Relaxed crystal structures

Ni2In2O5 (P-3m1), relaxed in r2SCAN+U:
{"group": "P-3m1", "cell": {"a": 3.2, "c": 11.972}, "sites": [["Ni", "2d", "1/3", "2/3", 0.094], ["In", "2c", 0, 0, 0.3131], ["O", "1a", 0, 0, 0], ["O", "2d", "1/3", "2/3", 0.3851], ["O", "2d", "1/3", "2/3", 0.8126]]}

Ni2In2O5 (C2/m), relaxed in r2SCAN+U:
{"group": "C2/m", "cell": {"a": 10.053, "b": 3.139, "c": 7.861, "beta": 122.54}, "sites": [["Ni", "4i", 0.5917, 0, 0.3963], ["In", "4i", 0.2311, 0, 0.808], ["O", "2c", 0, 0, 0.5], ["O", "4i", 0.6152, 0, 0.8689], ["O", "4i", 0.2007, 0, 0.3242]]}

Ni2In2O5 (P-3), relaxed in r2SCAN+U:
{"group": "P-3", "cell": {"a": 5.356, "c": 12.387}, "sites": [["In", "2d", "1/3", "2/3", 0.0303], ["In", "2d", "2/3", "1/3", 0.2151], ["In", "2c", 0, 0, 0.1907], ["Ni", "6g", 0.3258, -0.0125, 0.4052], ["O", "6g", 0.358, 0.0351, 0.1], ["O", "6g", 0.3228, 0.3023, 0.3124], ["O", "1b", 0, 0, 0.5], ["O", "2d", "1/3", "2/3", 0.4987]]}

Ni2In2O5 (P-1), relaxed in r2SCAN+U:
{"group": "P-1", "cell": {"a": 6.16, "b": 8.245, "c": 8.772, "alpha": 74.35, "beta": 88.96, "gamma": 78.87}, "sites": [["In", "2i", 0.2431, 0.0011, 0.13], ["In", "2i", 0.6859, 0.2084, 0.189], ["In", "2i", 0.2097, 0.2064, 0.7075], ["In", "2i", 0.9026, 0.3825, 0.4015], ["Ni", "1b", 0, 0, 0.5], ["Ni", "1f", 0.5, 0, 0.5], ["Ni", "2i", 0.8965, 0.409, 0.9012], ["Ni", "2i", 0.4028, 0.3977, 0.9034], ["Ni", "2i", 0.3993, 0.4061, 0.3949], ["O", "2i", 0.9736, -0.0001, 0.2677], ["O", "2i", 0.5103, 0.0001, 0.2651], ["O", "2i", 0.1935, 0.2223, 0.9425], ["O", "2i", 0.6974, 0.2196, 0.947], ["O", "2i", 0.206, 0.1971, 0.4645], ["O", "2i", 0.6946, 0.1949, 0.438], ["O", "2i", 0.8799, 0.416, 0.1413], ["O", "2i", 0.4066, 0.4201, 0.1506], ["O", "2i", 0.9074, 0.416, 0.6515], ["O", "2i", 0.3876, 0.4188, 0.6369]]}

Ni2In2O5 (P-1), relaxed in r2SCAN+U:
{"group": "P-1", "cell": {"a": 5.358, "b": 5.387, "c": 24.726, "alpha": 89.92, "beta": 90.5, "gamma": 120.47}, "sites": [["In", "2i", -0.0329, 0.6664, 0.0465], ["In", "2i", 0.6436, -0.0084, 0.0608], ["In", "2i", 0.3098, 0.3253, 0.1399], ["In", "2i", -0.0146, 0.6618, 0.1702], ["In", "2i", 0.6534, -0.0032, 0.2505], ["In", "2i", 0.323, 0.3297, 0.2628], ["Ni", "2i", 0.9869, 0.9877, 0.358], ["Ni", "2i", 0.6703, 0.3355, 0.3581], ["Ni", "2i", 0.3216, 0.6707, 0.3579], ["Ni", "2i", 0.3321, 0.0014, 0.4527], ["Ni", "2i", 0.6622, 0.6652, 0.4526], ["Ni", "2i", -0.0014, 0.3315, 0.4528], ["O", "1a", 0, 0, 0], ["O", "2i", 0.6782, 0.2965, -0.0002], ["O", "2i", 0.2863, 0.9579, 0.1061], ["O", "2i", 0.6768, 0.6705, 0.1045], ["O", "2i", 0.9696, 0.3577, 0.1047], ["O", "2i", 0.0082, 0.0287, 0.2051], ["O", "2i", 0.6167, 0.3183, 0.205], ["O", "2i", 0.3291, 0.6355, 0.2053], ["O", "2i", 0.9803, 0.2997, 0.3115], ["O", "2i", 0.3543, 0.0169, 0.3114], ["O", "2i", 0.6379, 0.6763, 0.3115], ["O", "2i", 0.6616, -0.0013, 0.4064], ["O", "2i", -0.0045, 0.6657, 0.4046], ["O", "2i", 0.329, 0.3316, 0.4052], ["O", "1b", 0, 0, 0.5], ["O", "2i", 0.6681, 0.3347, 0.5]]}

Ni2In2O5 (C2/c), relaxed in r2SCAN+U:
{"group": "C2/c", "cell": {"a": 9.271, "b": 5.342, "c": 25.186, "beta": 89.94}, "sites": [["In", "8f", 0.3347, 0.0011, 0], ["In", "8f", 0.0006, 0.3389, 0.1925], ["In", "8f", 0.3329, 0.3367, 0.2063], ["Ni", "8f", 0.002, 0.6866, 0.0991], ["Ni", "8f", 0.3322, 0.663, 0.0994], ["Ni", "8f", 0.667, 0.6569, 0.1], ["O", "8f", -0.0006, 0.3644, 0.0542], ["O", "8f", 0.3201, 0.3229, 0.0528], ["O", "8f", 0.6793, 0.3226, 0.0542], ["O", "8f", -0.0128, 0.0091, 0.1445], ["O", "8f", 0.3449, 0.0284, 0.1459], ["O", "8f", 0.6746, 0.9752, 0.146], ["O", "4e", 0, 0.6492, 0.25], ["O", "8f", 0.1542, 0.1822, 0.2504]]}

Ni2In2O5 (P-1), relaxed in r2SCAN+U:
{"group": "P-1", "cell": {"a": 5.341, "b": 5.342, "c": 12.441, "alpha": 85.7, "beta": 98.34, "gamma": 120.02}, "sites": [["In", "2i", 0.3423, 0.6666, 0.0267], ["In", "2i", 0.0599, -0.001, 0.1791], ["In", "2i", 0.4568, 0.6636, 0.372], ["Ni", "2i", 0.7349, 0.3323, 0.2045], ["Ni", "2i", 0.1379, 0.0016, 0.4078], ["Ni", "2i", 0.8001, 0.3323, 0.4086], ["O", "2i", 0.4012, 0.0343, 0.1024], ["O", "2i", 0.9992, 0.3315, 0.1026], ["O", "2i", 0.7026, 0.6327, 0.1023], ["O", "2i", 0.8057, 0.0323, 0.3101], ["O", "2i", 0.0696, 0.6691, 0.3098], ["O", "2i", 0.4324, 0.2956, 0.308], ["O", "1f", 0.5, 0, 0.5], ["O", "2i", 0.1794, 0.3416, 0.4998]]}

Ni2In2O5 (P1), relaxed in r2SCAN+U:
{"group": "P1", "cell": {"a": 5.359, "b": 5.358, "c": 24.475, "alpha": 87.67, "beta": 94.26, "gamma": 120}, "sites": [["In", "1a", 0.555, 0.66, 0.649], ["In", "1a", 0.9305, 0.0243, 0.7562], ["In", "1a", 0.619, 0.3536, 0.8314], ["In", "1a", 0.2956, 0.6864, 0.8594], ["In", "1a", 0.9872, 0.0184, 0.9346], ["In", "1a", 0.6625, 0.3512, 0.9607], ["In", "1a", 0.3543, 0.6829, 0.037], ["In", "1a", 0.0295, 0.0157, 0.0632], ["In", "1a", 0.7211, 0.3474, 0.1391], ["In", "1a", 0.3965, 0.6801, 0.1657], ["In", "1a", 0.0883, 0.0118, 0.2423], ["In", "1a", 0.4535, 0.6765, 0.3392], ["Ni", "1a", 0.7593, 0.3449, 0.2554], ["Ni", "1a", 0.1262, 0.0094, 0.3576], ["Ni", "1a", 0.793, 0.3427, 0.3581], ["Ni", "1a", 0.8211, 1.0046, 0.4513], ["Ni", "1a", 0.1598, 0.6744, 0.4513], ["Ni", "1a", 0.4901, 0.3432, 0.4514], ["Ni", "1a", 0.5216, 1.005, 0.5464], ["Ni", "1a", 0.1839, 0.3368, 0.5462], ["Ni", "1a", 0.859, 0.6742, 0.5463], ["Ni", "1a", 0.2264, 0.0126, 0.6459], ["Ni", "1a", 0.8798, 0.3376, 0.6459], ["Ni", "1a", 0.2509, 0.6856, 0.7429], ["O", "1a", 0.9347, 0.6992, 0.6908], ["O", "1a", 0.2001, 0.3274, 0.691], ["O", "1a", 0.5732, 1.0016, 0.6916], ["O", "1a", 0.2691, 0.9821, 0.795], ["O", "1a", 0.9786, 0.387, 0.7954], ["O", "1a", 0.5727, 0.6896, 0.7934], ["O", "1a", 0.9373, 0.6494, 0.8967], ["O", "1a", 0.3446, 0.3523, 0.8967], ["O", "1a", 0.6416, 0.0553, 0.8967], ["O", "1a", 0.3062, 1.0173, -0.0009], ["O", "1a", 0.0083, 0.3146, -0.0009], ["O", "1a", 0.711, 0.7193, -0.0008], ["O", "1a", 0.673, 0.9789, 0.1015], ["O", "1a", 0.0781, 0.6818, 0.1015], ["O", "1a", 0.3751, 0.3839, 0.1015], ["O", "1a", 0.041, 0.345, 0.2042], ["O", "1a", 0.7435, 0.6456, 0.2042], ["O", "1a", 0.4429, 0.0475, 0.2042], ["O", "1a", 0.8134, 0.0439, 0.3083], ["O", "1a", 0.0765, 0.6803, 0.3083], ["O", "1a", 0.4401, 0.3071, 0.3083], ["O", "1a", 0.476, 1.0021, 0.4042], ["O", "1a", 0.1473, 0.3489, 0.4042], ["O", "1a", 0.8011, 0.6741, 0.4042], ["O", "1a", 0.1734, 0.007, 0.4987], ["O", "1a", 0.5061, 0.672, 0.4996], ["O", "1a", 0.8384, 0.3399, 0.4988], ["O", "1a", 0.8709, 0.0053, 0.5933], ["O", "1a", 0.2037, 0.6714, 0.5937], ["O", "1a", 0.5371, 0.3356, 0.5948]]}

Ni2In2O5 (C2/c), relaxed in r2SCAN+U:
{"group": "C2/c", "cell": {"a": 10.559, "b": 5.385, "c": 7.702, "beta": 111.19}, "sites": [["In", "8f", 0.17, 0.0014, 0.9101], ["Ni", "8f", 0.4023, 0.0068, 0.8136], ["O", "8f", 0.1065, 0.365, 0.941], ["O", "8f", 0.2868, 0.6898, 0.8303], ["O", "4e", 0, 0.8033, 0.75]]}

Ni2In2O5 (C2/c), relaxed in r2SCAN+U:
{"group": "C2/c", "cell": {"a": 13.803, "b": 5.25, "c": 5.784, "beta": 104.86}, "sites": [["In", "8f", 0.1621, 0.2497, 0.253], ["Ni", "8f", 0.0488, 0.2474, 0.594], ["O", "8f", 0.1895, 0.6073, 0.1176], ["O", "8f", 0.0912, 0.9317, 0.4294], ["O", "4e", 0, 0.5779, 0.75]]}

Mg2In2O5 (P1), no spin, relaxed in r2SCAN+U:
{"group": "P1", "cell": {"a": 5.359, "b": 5.363, "c": 24.744, "alpha": 87.75, "beta": 94.2, "gamma": 120.04}, "sites": [["In", "1a", 0.555, 0.66, 0.649], ["In", "1a", 0.926, 0.0148, 0.7573], ["In", "1a", 0.6148, 0.3451, 0.8313], ["In", "1a", 0.2915, 0.6779, 0.859], ["In", "1a", 0.9827, 0.0101, 0.9332], ["In", "1a", 0.6582, 0.3433, 0.9591], ["In", "1a", 0.3496, 0.6754, 0.0345], ["In", "1a", 0.0251, 0.0083, 0.0604], ["In", "1a", 0.7163, 0.3403, 0.1353], ["In", "1a", 0.392, 0.6735, 0.1619], ["In", "1a", 0.0834, 0.0056, 0.2373], ["In", "1a", 0.4485, 0.6703, 0.3333], ["Mg", "1a", 0.7547, 0.3387, 0.2506], ["Mg", "1a", 0.1219, 0.0035, 0.3531], ["Mg", "1a", 0.7891, 0.3368, 0.3555], ["Mg", "1a", 0.8148, 0.9957, 0.4488], ["Mg", "1a", 0.1598, 0.6698, 0.4488], ["Mg", "1a", 0.4858, 0.3406, 0.4491], ["Mg", "1a", 0.5187, 0.9997, 0.5461], ["Mg", "1a", 0.1796, 0.3324, 0.5459], ["Mg", "1a", 0.8582, 0.6708, 0.5459], ["Mg", "1a", 0.2259, 0.0139, 0.6482], ["Mg", "1a", 0.8753, 0.3337, 0.6482], ["Mg", "1a", 0.2468, 0.6774, 0.7434], ["O", "1a", 0.9309, 0.6932, 0.6911], ["O", "1a", 0.2012, 0.329, 0.6915], ["O", "1a", 0.5664, 0.9928, 0.6922], ["O", "1a", 0.2661, 0.9744, 0.7949], ["O", "1a", 0.973, 0.3785, 0.7952], ["O", "1a", 0.5684, 0.6797, 0.7936], ["O", "1a", 0.9336, 0.6412, 0.8959], ["O", "1a", 0.3403, 0.3444, 0.8959], ["O", "1a", 0.6369, 0.0468, 0.8959], ["O", "1a", 0.3018, 1.0095, -0.0029], ["O", "1a", 0.0037, 0.3066, -0.0029], ["O", "1a", 0.7066, 0.7114, -0.0028], ["O", "1a", 0.6685, 0.972, 0.0983], ["O", "1a", 0.0733, 0.6744, 0.0983], ["O", "1a", 0.3708, 0.3769, 0.0983], ["O", "1a", 0.0375, 0.3395, 0.2002], ["O", "1a", 0.7377, 0.6388, 0.2002], ["O", "1a", 0.4384, 0.0398, 0.2002], ["O", "1a", 0.8094, 0.0418, 0.3043], ["O", "1a", 0.0681, 0.6704, 0.3043], ["O", "1a", 0.4395, 0.3006, 0.3043], ["O", "1a", 0.4714, 1.0022, 0.4012], ["O", "1a", 0.1379, 0.3368, 0.4012], ["O", "1a", 0.8039, 0.6693, 0.4012], ["O", "1a", 0.1709, 0.0029, 0.4976], ["O", "1a", 0.5031, 0.6667, 0.4982], ["O", "1a", 0.8348, 0.335, 0.4976], ["O", "1a", 0.8696, 0.0023, 0.5933], ["O", "1a", 0.2, 0.6668, 0.5935], ["O", "1a", 0.5348, 0.3291, 0.5959]]}

Mg2In2O5 (C2/c), no spin, relaxed in r2SCAN+U:
{"group": "C2/c", "cell": {"a": 10.653, "b": 5.359, "c": 7.756, "beta": 111.59}, "sites": [["In", "8f", 0.1683, 0.002, 0.9131], ["Mg", "8f", 0.4007, 0.0073, 0.8145], ["O", "8f", 0.1059, 0.3679, 0.9405], ["O", "8f", 0.286, 0.693, 0.8295], ["O", "4e", 0, 0.8038, 0.75]]}

Ni2In2O5 (P2/c), relaxed in r2SCAN+U:
{"group": "P2/c", "cell": {"a": 13.431, "b": 5.265, "c": 5.805, "beta": 99.89}, "sites": [["Ni", "4g", 0.0452, 0.2492, 0.4563], ["Ni", "4g", 0.1419, 0.2485, 0.8671], ["In", "4g", 0.2569, 0.2488, 0.3224], ["In", "4g", 0.4325, 0.2524, 0.0029], ["O", "2e", 0, 0.9174, 0.25], ["O", "2f", 0.5, 0.5517, 0.25], ["O", "4g", 0.0958, 0.4202, 0.1655], ["O", "4g", 0.1841, 0.0686, 0.5726], ["O", "4g", 0.2833, 0.3928, 0.9857], ["O", "4g", 0.407, 0.1051, 0.3465]]}
